Relaxed crystal structures

AuPbSb (P63mc), relaxed in r2SCAN+rVV10:
{"group": "P6_3mc", "cell": {"a": 4.584, "c": 8.87}, "sites": [["Au", "2b", "1/3", "2/3", 0], ["Pb", "2a", 0, 0, 0.1711], ["Sb", "2b", "1/3", "2/3", 0.4225]]}

BaAuSb (P63/mmc), relaxed in r2SCAN+rVV10:
{"group": "P6_3/mmc", "cell": {"a": 4.779, "c": 9.302}, "sites": [["Ba", "2a", 0, 0, 0], ["Au", "2d", "1/3", "2/3", 0.75], ["Sb", "2c", "1/3", "2/3", 0.25]]}

KBaAu2Sb2 (P-3m1), relaxed in r2SCAN+rVV10:
{"group": "P-3m1", "cell": {"a": 4.652, "c": 9.952}, "sites": [["Ba", "1a", 0, 0, 0], ["K", "1b", 0, 0, 0.5], ["Au", "2d", "1/3", "2/3", 0.759], ["Sb", "2d", "1/3", "2/3", 0.2482]]}

RbSrAu2Sb2 (P-3m1), relaxed in r2SCAN+rVV10:
{"group": "P-3m1", "cell": {"a": 4.616, "c": 10.043}, "sites": [["Sr", "1a", 0, 0, 0], ["Rb", "1b", 0, 0, 0.5], ["Au", "2d", "1/3", "2/3", 0.7897], ["Sb", "2d", "1/3", "2/3", 0.2358]]}

NaBaAu2Sb2 (P-3m1), relaxed in r2SCAN+rVV10:
{"group": "P-3m1", "cell": {"a": 4.663, "c": 8.684}, "sites": [["Ba", "1a", 0, 0, 0], ["Na", "1b", 0, 0, 0.5], ["Au", "2d", "1/3", "2/3", 0.7119], ["Sb", "2d", "1/3", "2/3", 0.2711]]}

CsSrAu2Sb2 (P-3m1), relaxed in r2SCAN+rVV10:
{"group": "P-3m1", "cell": {"a": 4.623, "c": 10.459}, "sites": [["Sr", "1a", 0, 0, 0], ["Cs", "1b", 0, 0, 0.5], ["Au", "2d", "1/3", "2/3", 0.7989], ["Sb", "2d", "1/3", "2/3", 0.2259]]}

KYbAu2Sb2 (P-3m1), relaxed in r2SCAN+rVV10:
{"group": "P-3m1", "cell": {"a": 4.577, "c": 9.146}, "sites": [["Yb", "1a", 0, 0, 0], ["K", "1b", 0, 0, 0.5], ["Au", "2d", "1/3", "2/3", 0.8167], ["Sb", "2d", "1/3", "2/3", 0.2349]]}

RbSrAu2Sb2 (P-6m2), relaxed in r2SCAN+rVV10:
{"group": "P-6m2", "cell": {"a": 4.617, "c": 10.052}, "sites": [["Sr", "1a", 0, 0, 0], ["Rb", "1b", 0, 0, 0.5], ["Au", "2h", "1/3", "2/3", 0.2092], ["Sb", "2i", "2/3", "1/3", 0.2359]]}

SrAuSb (P63/mmc), relaxed in r2SCAN+rVV10:
{"group": "P6_3/mmc", "cell": {"a": 4.7, "c": 8.681}, "sites": [["Sr", "2a", 0, 0, 0], ["Au", "2d", "1/3", "2/3", 0.75], ["Sb", "2c", "1/3", "2/3", 0.25]]}
